Relaxed structures from a DFT study of F on O's site in amorphous InGaZnO4 of low density (5.53 g/cm³)

They can include metastable forms and reference structures, such as a clean host or a free molecule. Learned potentials proposed many of the starting structures, and made any amorphous part.

A periodic cell (1 F, 24 Ga, 24 In, 95 O and 24 Zn atoms, charge +1), relaxed in r2SCAN:
168
Lattice="13.1141 0 0 0 13.1141 0 0 0 13.1141" pbc="T T T"
Ga 7.202 3.442 0.065
O 5.41 3.056 0.326
In 9.374 6.317 0.406
O 11.829 9.815 0.409
O 12.001 0.436 0.52
O 11.432 6.042 0.492
O 7.726 1.672 0.646
Zn 0.641 10.064 0.623
O 2.144 2.288 0.735
O 3.496 5.365 0.663
O 5.979 12.103 0.844
Zn 1.891 4.18 0.877
O 6.506 9.364 0.874
Ga 4.96 10.443 0.909
O 8.14 4.641 1.112
F 3.673 8.237 1.109
In 7.797 11.046 1.13
O 2.233 12.295 1.289
Ga 4.326 6.603 1.708
O 6.119 6.622 1.664
Ga 2.59 0.899 1.833
O 9.763 0.489 1.907
O 4.451 1.036 2.079
Zn 4.673 3.076 2.111
In 10.781 9.133 2.085
Zn 12.284 5.812 2.249
O 9.312 7.569 2.163
O 9.48 10.687 2.208
Ga 11.582 0.682 2.296
Ga 8.327 1.521 2.4
O 1.271 9.755 2.422
O 0.835 4.646 2.476
O 12.345 7.728 2.55
O 4.269 10.799 2.605
Ga 2.448 11.126 2.724
O 11.755 2.453 2.844
Ga 7.62 4.503 2.944
In 7.334 7.734 3.014
In 5.402 12.622 3.142
O 6.979 11.211 3.248
O 1.636 1.276 3.32
Zn 0.488 2.769 3.33
O 8.864 3.074 3.258
O 6.032 3.748 3.334
O 3.382 6.541 3.288
O 3.337 3.672 3.514
O 7.11 0.804 3.558
Ga 2.244 5.118 3.614
Ga 0.15 8.916 3.616
O 12.315 12.813 3.611
Ga 10.572 3.416 3.85
O 11.192 5.156 3.809
Zn 9.893 6.614 3.831
O 8.043 5.948 3.944
O 5.526 8.254 3.924
O 11.697 9.896 3.958
Zn 8.78 10.957 4.013
O 2.067 11.636 4.424
O 8.074 9.113 4.517
Ga 4.452 7.06 4.714
Ga 11.542 11.56 4.708
In 6.071 10.053 4.755
In 0.92 0.192 4.977
In 4.784 3.613 5.069
O 9.838 11.933 5.248
Ga 6.769 1.151 5.31
O 4.93 1.537 5.326
O 1.662 5.502 5.3
O 0.483 8.251 5.281
O 4.982 11.823 5.265
O 0.292 2.189 5.395
O 10.356 7.282 5.598
O 10.445 3.308 5.705
O 5.115 5.627 5.663
O 3.413 8.048 5.833
Ga 1.779 7.223 6.046
Zn 3.104 11.602 5.981
Zn 8.834 8.429 6.145
O 12.726 11.955 6.084
O 7.133 2.753 6.168
Zn 1.334 3.715 6.179
In 11.015 5.338 6.343
Zn 11.962 8.19 6.37
O 7.328 12.964 6.509
Zn 3.589 1.305 6.75
O 3.123 3.256 6.761
O 6.021 9.741 6.835
O 2.13 0.109 6.894
In 11.992 2.159 6.937
O 12.701 4.167 7.04
In 8.878 2.956 7.239
Zn 4.35 8.868 7.321
In 9.2 12.352 7.251
O 7.65 7.33 7.422
O 8.918 10.028 7.388
In 5.692 11.914 7.434
In 5.917 5.993 7.521
O 10.139 1.344 7.582
O 3.595 10.645 7.597
O 9.413 4.9 7.697
O 11.908 6.679 7.733
Ga 12.564 11.189 7.726
Zn 6.085 2.15 7.789
O 1.587 7.065 7.824
O 11.934 9.46 7.764
Zn 0.331 5.596 8.149
O 4.95 0.669 8.161
O 5.384 4 8.228
O 10.95 11.845 8.409
In 7.282 9.405 8.525
Ga 8.665 6.264 8.624
O 4.685 7.37 8.601
O 12.646 1.153 8.65
Zn 10.339 9.928 8.797
In 3.37 3.77 8.866
O 7.558 2.664 8.984
O 0.81 11.366 8.962
In 1.44 0.435 9.149
Ga 2.623 10.81 9.121
Zn 2.771 7.436 9.213
O 6.46 11.198 9.227
O 1.515 4.586 9.263
O 7.029 5.711 9.424
Zn 11.703 7.537 9.447
O 8.692 13.073 9.377
In 10.822 0.481 9.628
O 2.944 1.935 9.732
O 9.709 7.284 9.675
Ga 6.425 4.038 9.993
O 2.43 9.241 10.077
O 3.065 12.28 10.066
Zn 4.627 0.405 10.169
Zn 5.791 7.109 10.309
O 7.041 8.508 10.337
Ga 7.978 1.532 10.444
O 9.17 10.008 10.35
Zn 7.841 11.723 10.53
O 4.632 4.42 10.654
O 11.972 9.11 10.663
O 12.676 6.339 10.798
Zn 0.598 9.873 10.803
Ga 1.093 5.399 10.861
O 2.576 6.579 10.989
O 6.476 0.588 11.09
Ga 8.729 8.119 11.054
O 0.785 0.871 11.209
O 9.719 1.582 11.189
O 7.417 3.334 11.379
O 11.345 12.341 11.367
In 2.364 2.098 11.786
Ga 3.806 5.429 11.942
In 10.577 10.385 11.892
O 1.924 4.218 12.012
O 4.839 7.129 11.994
O 3.837 0.59 12.133
In 3.056 8.466 12.082
O 7.891 6.762 12.158
O 0.917 11.305 12.185
Zn 2.835 11.996 12.249
Ga 12.95 12.817 12.223
In 12.175 7.675 12.428
O 9.997 8.286 12.451
O 8.804 11.716 12.487
O 1.029 8.518 12.558
O 3.839 10.336 12.595
In 9.917 0.397 12.871
In 5.665 0.914 13.104
Zn 6.447 7.622 13.08

A periodic cell (1 F, 24 Ga, 24 In, 95 O and 24 Zn atoms, charge +1), relaxed in HSE06:
168
Lattice="13.1141 0 0 0 13.1141 0 0 0 13.1141" pbc="T T T"
Ga 7.223 3.428 0.076
O 5.443 3.019 0.357
In 9.36 6.329 0.418
O 11.817 9.812 0.408
O 11.982 0.442 0.508
O 11.409 6.061 0.473
O 7.755 1.668 0.647
O 3.522 5.361 0.647
Zn 0.627 10.065 0.627
O 2.163 2.275 0.728
O 6.486 9.422 0.781
O 5.993 12.131 0.848
Zn 1.922 4.167 0.869
Ga 4.955 10.484 0.874
O 8.133 4.644 1.124
F 3.631 8.215 1.093
In 7.794 11.039 1.113
O 2.221 12.302 1.29
Ga 4.329 6.607 1.694
O 6.118 6.684 1.67
Ga 2.585 0.895 1.843
O 9.762 0.468 1.904
O 4.438 1.013 2.112
Zn 4.709 3.028 2.148
In 10.774 9.124 2.075
Zn 12.286 5.808 2.218
O 9.305 7.563 2.178
O 9.457 10.652 2.192
Ga 11.574 0.675 2.289
Ga 8.333 1.498 2.402
O 1.263 9.762 2.429
O 0.857 4.647 2.462
O 12.334 7.729 2.542
O 4.265 10.811 2.571
Ga 2.446 11.128 2.716
O 11.74 2.436 2.856
Ga 7.638 4.473 2.959
In 7.348 7.688 3.069
In 5.415 12.599 3.13
O 6.977 11.192 3.245
O 1.621 1.288 3.317
Zn 0.469 2.772 3.313
O 8.872 3.048 3.26
O 3.41 6.523 3.283
O 6.041 3.755 3.363
O 3.347 3.672 3.529
O 7.102 0.8 3.558
Ga 2.256 5.115 3.603
Ga 0.137 8.913 3.607
O 12.312 12.811 3.599
O 11.19 5.141 3.739
Zn 9.919 6.595 3.841
Ga 10.572 3.42 3.858
O 11.692 9.902 3.935
O 8.065 5.917 3.956
O 5.552 8.247 3.961
Zn 8.79 10.93 4
O 2.086 11.666 4.408
O 8.079 9.094 4.532
Ga 4.458 7.053 4.714
Ga 11.547 11.561 4.695
In 6.091 10.051 4.764
In 0.918 0.198 4.967
In 4.771 3.627 5.08
O 9.843 11.915 5.243
Ga 6.783 1.155 5.311
O 1.669 5.499 5.284
O 0.476 8.234 5.263
O 5 11.821 5.261
O 4.959 1.58 5.387
O 0.279 2.182 5.408
O 10.366 7.246 5.623
O 10.448 3.352 5.716
O 5.117 5.627 5.678
O 3.412 8.038 5.82
Ga 1.78 7.22 6.026
Zn 3.112 11.625 5.976
O 12.73 11.956 6.064
O 7.185 2.734 6.181
Zn 1.331 3.713 6.168
Zn 8.835 8.403 6.161
In 10.999 5.337 6.415
Zn 11.981 8.176 6.395
O 7.34 12.954 6.5
Zn 3.586 1.32 6.779
O 3.113 3.268 6.781
O 6.021 9.747 6.836
O 2.129 0.12 6.879
In 12.001 2.17 6.952
O 12.702 4.17 7.052
In 9.21 12.361 7.233
In 8.892 2.958 7.266
Zn 4.342 8.878 7.303
O 7.637 7.301 7.428
O 8.918 10.014 7.394
In 5.705 11.924 7.423
In 5.896 5.991 7.538
O 10.153 1.357 7.568
O 3.585 10.648 7.593
O 11.93 9.483 7.747
Ga 12.561 11.201 7.707
Zn 6.092 2.163 7.777
O 9.417 4.886 7.761
O 11.915 6.678 7.761
O 1.592 7.068 7.801
Zn 0.351 5.598 8.146
O 4.965 0.666 8.166
O 5.372 4.004 8.237
O 10.947 11.863 8.385
In 7.281 9.417 8.514
O 4.671 7.376 8.592
O 12.638 1.165 8.665
Ga 8.636 6.256 8.652
Zn 10.344 9.944 8.792
In 3.366 3.76 8.877
O 0.806 11.389 8.934
O 7.552 2.673 8.997
Ga 2.606 10.816 9.108
In 1.425 0.436 9.158
Zn 2.752 7.438 9.212
O 6.47 11.204 9.206
O 1.539 4.614 9.271
O 7.003 5.71 9.437
O 8.701 13.087 9.361
Zn 11.678 7.491 9.489
In 10.816 0.478 9.623
O 2.916 1.936 9.728
O 9.693 7.272 9.687
Ga 6.417 4.037 10.005
O 2.414 9.249 10.07
O 3.048 12.28 10.058
Zn 4.628 0.387 10.162
Zn 5.781 7.141 10.297
O 7.059 8.51 10.309
Ga 7.981 1.539 10.445
O 9.181 10.018 10.355
Zn 7.856 11.729 10.51
O 4.625 4.412 10.663
O 11.963 9.101 10.666
O 12.676 6.324 10.829
Zn 0.59 9.86 10.821
Ga 1.094 5.392 10.874
O 2.566 6.586 10.999
O 6.49 0.587 11.092
Ga 8.733 8.131 11.058
O 0.791 0.866 11.218
O 9.719 1.571 11.188
O 7.41 3.335 11.389
O 11.34 12.339 11.354
In 2.364 2.089 11.785
Ga 3.81 5.448 11.93
In 10.578 10.388 11.894
O 1.921 4.205 12.008
O 4.828 7.15 11.979
O 3.848 0.595 12.117
In 3.041 8.478 12.076
O 7.896 6.791 12.174
O 0.895 11.311 12.186
Zn 2.815 12.005 12.235
Ga 12.934 12.822 12.216
In 12.162 7.683 12.429
O 9.995 8.302 12.453
O 8.82 11.719 12.498
O 1.016 8.524 12.551
O 3.814 10.342 12.586
In 9.911 0.398 12.869
In 5.673 0.914 13.086
Zn 6.439 7.653 13.074

A periodic cell (1 F, 24 Ga, 24 In, 95 O and 24 Zn atoms, charge -1), relaxed in r2SCAN:
168
Lattice="13.1141 0 0 0 13.1141 0 0 0 13.1141" pbc="T T T"
In 5.651 0.913 0.01
Ga 7.116 3.453 0.054
O 5.325 3.077 0.264
Zn 0.6 9.584 0.355
O 12.02 0.447 0.541
In 9.279 6.342 0.506
O 11.835 10.052 0.479
O 7.609 1.705 0.706
O 2.14 2.479 0.695
O 3.417 5.431 0.681
O 11.178 5.636 0.746
Zn 1.681 4.357 0.803
O 5.969 12.127 0.885
Ga 4.934 10.459 0.989
O 8.01 4.682 1.083
O 6.524 9.403 1.09
In 7.796 11.129 1.19
O 2.137 12.428 1.204
F 3.7 8.411 1.414
Ga 4.258 6.682 1.716
O 6.061 6.659 1.664
Ga 2.531 1.022 1.772
O 9.731 0.553 1.89
O 4.392 1.097 2.064
Zn 4.584 3.161 2.054
In 10.822 9.205 2.076
O 9.297 7.697 2.159
Ga 11.557 0.719 2.299
O 1.217 9.77 2.269
O 9.481 10.74 2.266
Ga 8.278 1.564 2.416
Zn 12.248 5.769 2.373
O 12.36 7.717 2.458
O 0.782 4.658 2.609
O 4.176 10.937 2.619
Ga 2.324 11.199 2.598
O 11.713 2.487 2.854
Ga 7.524 4.572 2.906
In 7.267 7.871 2.935
O 1.539 1.301 3.25
O 8.799 3.152 3.229
In 5.341 12.715 3.188
O 5.96 3.788 3.31
O 6.937 11.309 3.294
Zn 0.438 2.823 3.402
O 3.417 6.48 3.356
Ga 0.209 8.9 3.531
O 7.091 0.87 3.624
O 3.3 3.621 3.555
O 12.275 12.828 3.597
Ga 2.245 5.09 3.661
Zn 9.804 6.678 3.813
Ga 10.5 3.402 3.858
O 11.109 5.17 3.945
O 7.969 6.041 3.851
O 5.497 8.261 3.989
O 11.757 9.879 3.97
Zn 8.737 11.021 4.049
O 1.989 11.619 4.354
O 8.026 9.189 4.501
Ga 11.542 11.56 4.693
Ga 4.481 7.014 4.779
In 6.021 10.093 4.75
In 0.92 0.217 4.943
In 4.769 3.59 5.076
O 0.54 8.185 5.179
O 4.894 1.51 5.316
O 4.948 11.853 5.282
O 9.85 11.918 5.287
Ga 6.735 1.166 5.393
O 0.31 2.198 5.421
O 1.67 5.459 5.352
O 10.324 7.366 5.522
O 10.434 3.168 5.68
O 5.13 5.58 5.765
O 3.41 7.993 5.879
Zn 3.072 11.61 5.914
Ga 1.765 7.174 6.093
Zn 8.844 8.524 6.106
O 12.69 12.061 6.066
In 11.113 5.348 6.203
Zn 11.957 8.248 6.191
O 7.039 2.787 6.266
Zn 1.337 3.719 6.273
O 7.337 12.939 6.517
O 2.141 0.087 6.833
Zn 3.594 1.301 6.811
O 3.138 3.25 6.841
O 6.014 9.769 6.828
In 11.975 2.142 6.949
O 12.675 4.152 7.058
In 8.876 2.981 7.246
O 7.663 7.39 7.306
Zn 4.354 8.856 7.325
In 9.203 12.344 7.297
O 9.538 4.924 7.516
O 8.945 10.055 7.464
In 5.702 11.893 7.46
In 5.9 5.981 7.637
O 11.935 6.75 7.566
O 11.934 9.52 7.567
O 3.593 10.643 7.551
O 10.124 1.345 7.651
Ga 12.553 11.225 7.665
Zn 6.029 2.231 7.949
O 1.611 6.957 7.864
O 4.987 0.646 8.165
Zn 0.199 5.615 8.293
Ga 8.797 6.332 8.387
O 10.97 11.847 8.437
In 7.268 9.339 8.49
O 5.238 3.971 8.637
O 4.692 7.41 8.64
O 12.653 1.14 8.675
Zn 10.401 9.936 8.854
O 0.833 11.385 8.884
O 7.625 2.634 8.995
In 3.185 3.715 8.998
O 7.312 5.529 9.106
Ga 2.671 10.786 9.098
In 1.424 0.398 9.191
O 1.279 4.416 9.305
Zn 2.742 7.48 9.257
Zn 11.762 7.67 9.303
O 6.474 11.132 9.258
O 8.7 13 9.427
O 9.781 7.309 9.543
In 10.84 0.463 9.665
O 2.959 1.776 9.663
Ga 6.606 4.149 10.087
O 2.323 9.264 10.068
O 3.087 12.222 10.081
Zn 4.638 0.354 10.172
O 7.109 8.281 10.194
O 11.896 9.389 10.309
O 12.816 6.44 10.432
Ga 7.993 1.488 10.458
Zn 5.663 7.144 10.482
O 9.155 9.914 10.494
Zn 0.5 10.097 10.534
Zn 7.866 11.637 10.578
Ga 1.24 5.312 10.927
O 2.622 6.593 10.976
Ga 8.818 8.044 10.993
O 6.46 0.59 11.097
O 5.498 5.282 11.074
O 9.738 1.532 11.212
O 0.855 0.804 11.294
O 2.912 4.054 11.302
O 7.52 3.266 11.408
O 11.383 12.306 11.403
In 2.468 2.068 11.788
In 10.707 10.246 11.881
Ga 3.936 5.525 11.991
O 3.852 0.545 12.147
O 0.911 11.191 12.135
O 4.645 7.485 12.19
O 7.902 7.053 12.305
O 10.376 7.931 12.296
In 2.763 8.549 12.27
Zn 2.82 11.958 12.273
Ga 12.996 12.74 12.31
In 12.2 6.754 12.404
O 8.793 11.69 12.517
O 0.582 5.224 12.637
O 3.874 10.368 12.642
In 9.981 0.305 12.86
Zn 6.322 7.756 13.111

A periodic cell (1 F, 24 Ga, 24 In, 95 O and 24 Zn atoms, charge -1), relaxed in HSE06:
168
Lattice="13.1141 0 0 0 13.1141 0 0 0 13.1141" pbc="T T T"
In 5.654 0.92 -0.001
Zn 6.297 7.795 0
Ga 7.112 3.454 0.06
O 5.329 3.064 0.283
Zn 0.626 9.622 0.374
O 11.997 0.442 0.536
In 9.243 6.346 0.528
O 11.824 9.982 0.456
O 7.602 1.718 0.716
O 2.137 2.468 0.699
O 3.401 5.463 0.661
Zn 1.689 4.354 0.797
O 11.117 5.56 0.778
O 5.984 12.16 0.901
Ga 4.941 10.495 0.984
O 7.98 4.692 1.096
O 6.518 9.44 1.075
In 7.798 11.131 1.177
O 2.137 12.427 1.22
F 3.702 8.421 1.427
Ga 4.246 6.694 1.71
O 6.046 6.702 1.667
Ga 2.528 1.019 1.784
O 9.723 0.556 1.878
O 4.383 1.086 2.09
Zn 4.612 3.124 2.088
In 10.822 9.196 2.078
O 9.292 7.696 2.166
O 9.479 10.723 2.237
Ga 11.541 0.725 2.294
O 1.214 9.775 2.295
Ga 8.276 1.562 2.416
Zn 12.236 5.765 2.382
O 12.337 7.711 2.487
O 0.789 4.662 2.603
O 4.18 10.954 2.611
Ga 2.329 11.2 2.61
O 11.698 2.486 2.862
Ga 7.528 4.558 2.922
In 7.262 7.859 2.955
O 8.804 3.147 3.228
In 5.364 12.707 3.172
O 1.536 1.307 3.257
O 5.963 3.792 3.342
O 6.947 11.305 3.288
Zn 0.424 2.818 3.396
O 3.43 6.472 3.357
Ga 0.196 8.899 3.538
O 7.094 0.869 3.629
O 3.302 3.632 3.568
O 12.261 12.845 3.596
Ga 2.246 5.095 3.658
O 7.968 6.039 3.845
Zn 9.802 6.676 3.83
Ga 10.497 3.4 3.876
O 11.104 5.166 3.966
O 5.513 8.266 4.025
O 11.756 9.898 3.951
Zn 8.754 11.009 4.027
O 1.994 11.636 4.353
O 8.028 9.186 4.495
In 6.04 10.105 4.749
Ga 11.546 11.57 4.689
Ga 4.48 7.017 4.781
In 0.921 0.223 4.944
In 4.75 3.603 5.086
O 0.538 8.185 5.181
O 1.666 5.46 5.343
O 4.977 11.866 5.269
O 9.853 11.9 5.29
Ga 6.75 1.167 5.399
O 4.922 1.551 5.358
O 0.301 2.194 5.432
O 10.322 7.363 5.537
O 10.44 3.168 5.694
O 5.127 5.583 5.776
O 3.404 7.982 5.881
Zn 3.098 11.644 5.9
Ga 1.759 7.169 6.093
Zn 8.838 8.523 6.107
O 12.689 12.069 6.06
In 11.113 5.345 6.218
Zn 11.963 8.242 6.208
O 7.095 2.763 6.284
Zn 1.335 3.72 6.27
O 7.349 12.932 6.521
O 2.15 0.1 6.805
Zn 3.602 1.307 6.825
O 3.138 3.256 6.847
O 6.019 9.786 6.821
In 11.983 2.146 6.96
O 12.669 4.148 7.064
In 8.899 2.982 7.269
O 7.651 7.385 7.298
Zn 4.352 8.876 7.304
In 9.207 12.339 7.292
O 9.541 4.924 7.521
O 8.94 10.052 7.479
O 3.612 10.669 7.545
In 5.723 11.899 7.465
In 5.887 5.988 7.641
O 11.943 6.745 7.559
O 11.927 9.543 7.553
O 10.138 1.35 7.655
Ga 12.55 11.241 7.66
Zn 6.058 2.233 7.949
O 1.612 6.946 7.86
O 5.005 0.644 8.165
Zn 0.205 5.6 8.3
Ga 8.782 6.331 8.375
O 10.964 11.855 8.432
In 7.26 9.334 8.476
O 5.238 3.963 8.648
O 4.694 7.424 8.623
O 12.646 1.138 8.685
Zn 10.406 9.936 8.847
O 0.831 11.406 8.872
O 7.641 2.645 9.011
In 3.2 3.691 8.993
O 7.3 5.521 9.083
Ga 2.669 10.813 9.073
In 1.405 0.409 9.227
O 6.499 11.125 9.249
O 1.313 4.39 9.287
Zn 2.739 7.488 9.252
Zn 11.756 7.641 9.309
O 8.701 13.005 9.427
O 9.774 7.303 9.523
In 10.825 0.466 9.658
O 2.952 1.771 9.671
O 2.337 9.284 10.027
Ga 6.603 4.162 10.092
O 3.066 12.236 10.077
Zn 4.623 0.365 10.17
O 7.135 8.268 10.166
O 11.927 9.369 10.295
O 12.786 6.339 10.393
Ga 7.991 1.498 10.465
Zn 5.655 7.172 10.473
O 9.194 9.892 10.537
Zn 0.532 10.09 10.532
Zn 7.893 11.625 10.575
Ga 1.266 5.272 10.909
O 2.609 6.576 10.956
Ga 8.83 8.024 10.99
O 6.445 0.634 11.097
O 5.491 5.303 11.065
O 9.736 1.527 11.213
O 0.845 0.843 11.304
O 2.918 4.047 11.309
O 7.52 3.293 11.416
O 11.375 12.307 11.396
In 2.477 2.071 11.801
In 10.765 10.231 11.853
Ga 3.927 5.549 11.974
O 0.889 11.227 12.127
O 3.851 0.553 12.155
O 4.628 7.509 12.169
In 12.077 6.51 12.321
O 7.896 7.105 12.332
O 10.401 7.802 12.256
In 2.761 8.579 12.277
Zn 2.814 11.962 12.285
Ga 12.982 12.77 12.296
O 8.767 11.721 12.515
O 0.554 5.149 12.599
O 3.899 10.394 12.634
In 9.974 0.299 12.853

A periodic cell (24 Ga, 24 In, 96 O and 24 Zn atoms), relaxed in r2SCAN:
168
Lattice="13.1141 0 0 0 13.1141 0 0 0 13.1141" pbc="T T T"
Ga 7.207 3.423 0.014
O 4.418 7.419 0.016
O 5.399 3.045 0.128
Zn 6.383 7.684 0.086
In 9.38 6.367 0.439
O 12.04 0.496 0.508
O 2.093 2.37 0.634
Zn 0.462 10.012 0.603
O 11.678 10.298 0.561
O 7.659 1.679 0.672
O 11.304 5.723 0.659
O 5.968 12.073 0.742
Zn 1.6 4.216 0.798
O 3.567 4.981 0.785
O 8.124 4.669 1.002
Ga 4.967 10.493 1.012
O 6.509 9.378 1.111
In 7.787 11.144 1.186
O 2.17 12.371 1.257
Ga 4.413 6.415 1.602
Ga 2.544 0.984 1.772
O 6.223 6.491 1.779
O 9.759 0.564 1.884
Zn 4.552 3.226 1.896
O 4.417 1.101 2.015
O 9.316 7.667 2.149
In 10.777 9.232 2.086
Ga 11.584 0.732 2.277
Zn 12.272 5.805 2.347
O 1.324 9.721 2.325
O 9.393 10.716 2.328
Ga 8.319 1.604 2.398
O 12.358 7.764 2.416
O 0.785 4.653 2.592
O 4.233 10.917 2.67
Ga 2.391 11.188 2.671
Ga 7.517 4.658 2.802
O 11.734 2.495 2.861
In 7.328 7.865 2.996
O 8.812 3.205 3.193
O 5.978 3.783 3.162
O 3.412 6.56 3.164
O 1.592 1.31 3.27
O 6.875 11.379 3.3
In 5.301 12.819 3.311
Zn 0.456 2.818 3.42
O 3.316 3.656 3.495
Ga 0.195 8.899 3.538
O 7.149 0.9 3.612
Ga 2.274 5.131 3.583
O 12.295 12.839 3.585
Ga 10.51 3.442 3.829
Zn 9.838 6.664 3.813
O 11.16 5.196 3.925
O 8.011 6.019 3.893
O 5.481 8.285 3.889
O 11.768 9.909 3.941
Zn 8.667 11.088 4.084
O 2.002 11.614 4.398
O 7.986 9.227 4.532
Ga 4.467 7.02 4.652
In 5.957 10.102 4.712
Ga 11.542 11.578 4.687
In 0.919 0.218 4.946
In 4.825 3.56 4.943
O 4.929 1.455 5.185
O 0.521 8.165 5.176
O 1.771 5.491 5.303
O 4.893 11.838 5.331
O 9.852 11.938 5.282
Ga 6.795 1.198 5.372
O 0.338 2.215 5.42
O 10.314 7.379 5.529
O 5.142 5.574 5.631
O 10.441 3.236 5.669
O 3.446 7.983 5.809
Zn 3.013 11.544 6.001
Ga 1.795 7.197 6.069
Zn 8.846 8.56 6.118
O 12.7 12.05 6.063
O 6.997 2.832 6.245
Zn 1.382 3.754 6.218
In 11.098 5.365 6.218
Zn 11.957 8.236 6.217
O 7.355 12.969 6.5
Zn 3.626 1.274 6.71
O 2.149 0.091 6.842
O 3.191 3.226 6.777
O 6.004 9.773 6.815
In 11.995 2.193 6.938
O 12.725 4.205 7.031
In 8.874 2.994 7.201
O 7.646 7.404 7.322
Zn 4.368 8.82 7.298
In 9.222 12.366 7.287
In 5.716 11.9 7.42
O 9.49 4.943 7.527
In 5.92 5.955 7.499
O 8.921 10.072 7.475
O 10.134 1.38 7.614
O 11.887 6.756 7.612
O 11.892 9.53 7.554
O 3.513 10.536 7.586
Ga 12.563 11.21 7.672
O 1.616 7.06 7.848
Zn 6.027 2.227 7.943
O 4.985 0.649 8.113
Zn 0.218 5.683 8.284
Ga 8.782 6.353 8.404
O 10.981 11.873 8.42
In 7.245 9.379 8.513
O 12.666 1.174 8.642
O 4.745 7.34 8.595
O 5.251 3.987 8.665
In 3.195 3.626 8.93
Zn 10.397 9.972 8.854
O 0.836 11.363 8.881
O 7.628 2.668 8.954
In 1.424 0.341 9.11
Ga 2.599 10.705 9.14
O 7.233 5.626 9.161
Zn 2.832 7.378 9.231
O 6.444 11.182 9.245
O 1.408 4.557 9.258
Zn 11.724 7.668 9.353
O 8.707 13.027 9.391
In 10.862 0.494 9.639
O 2.96 1.7 9.614
O 9.729 7.324 9.586
Zn 4.657 0.259 10.133
Ga 6.615 4.132 10.072
O 2.362 9.161 10.14
O 3.117 12.12 10.117
Zn 5.947 6.936 10.31
O 7.024 8.42 10.3
O 11.852 9.414 10.306
Ga 8.019 1.499 10.41
O 12.914 6.484 10.424
O 9.121 9.964 10.469
Zn 7.837 11.703 10.574
Zn 0.506 9.788 10.804
Ga 1.321 5.365 10.913
O 6.485 0.581 11.046
O 2.883 6.543 11.042
Ga 8.809 8.125 11.025
O 0.829 0.79 11.201
O 9.751 1.553 11.182
O 2.949 3.933 11.231
O 5.575 5.327 11.22
O 7.569 3.269 11.356
O 11.356 12.341 11.376
In 2.466 1.961 11.735
In 10.665 10.308 11.881
O 3.869 0.469 12.134
Ga 3.982 5.206 12.079
In 2.851 8.418 12.168
O 0.9 11.227 12.169
Ga 12.967 12.773 12.247
O 7.906 7.053 12.289
O 10.379 8.022 12.314
Zn 2.82 11.903 12.264
In 12.388 6.935 12.436
O 0.791 8.458 12.519
O 8.789 11.719 12.515
O 0.755 5.306 12.64
O 3.69 10.215 12.85
In 9.977 0.343 12.852
In 5.679 0.894 13.081
